Relaxed crystal structures

LiMn2Ga (P4/mmm), relaxed in r2SCAN:
{"group": "P4/mmm", "cell": {"a": 4.137, "c": 3.375}, "sites": [["Mn", "2e", 0, 0.5, 0.5], ["Li", "1c", 0.5, 0.5, 0], ["Ga", "1a", 0, 0, 0]]}

Mn4Zn5Ga (P4/m), relaxed in r2SCAN:
{"group": "P4/m", "cell": {"a": 6.094, "c": 3.821}, "sites": [["Mn", "4j", 0.3904, 0.2057, 0], ["Zn", "4k", 0.094, 0.3093, 0.5], ["Zn", "1d", 0.5, 0.5, 0.5], ["Ga", "1a", 0, 0, 0]]}

Mn4Zn3Ga2 (I4/mmm), relaxed in r2SCAN:
{"group": "I4/mmm", "cell": {"a": 3.166, "c": 26.161}, "sites": [["Zn", "2a", 0, 0, 0], ["Zn", "4e", 0, 0, 0.1098], ["Ga", "4e", 0, 0, 0.2199], ["Mn", "4e", 0, 0, 0.4444], ["Mn", "4e", 0, 0, 0.3335]]}

Mn4Zn4Ga (I4/mmm), relaxed in r2SCAN:
{"group": "I4/mmm", "cell": {"a": 2.785, "c": 32.864}, "sites": [["Ga", "2a", 0, 0, 0], ["Zn", "4e", 0, 0, 0.1101], ["Zn", "4e", 0, 0, 0.2228], ["Mn", "4e", 0, 0, 0.4453], ["Mn", "4e", 0, 0, 0.3337]]}

Mn2NiGa (Fm-3m), relaxed in r2SCAN:
{"group": "Fm-3m", "cell": {"a": 5.987}, "sites": [["Mn", "8c", 0.25, 0.25, 0.25], ["Ni", "4b", 0.5, 0.5, 0.5], ["Ga", "4a", 0, 0, 0]]}

Mn2PdGa (I4/mmm), relaxed in r2SCAN:
{"group": "I4/mmm", "cell": {"a": 4.557, "c": 5.735}, "sites": [["Mn", "4d", 0, 0.5, 0.25], ["Pd", "2a", 0, 0, 0], ["Ga", "2b", 0, 0, 0.5]]}
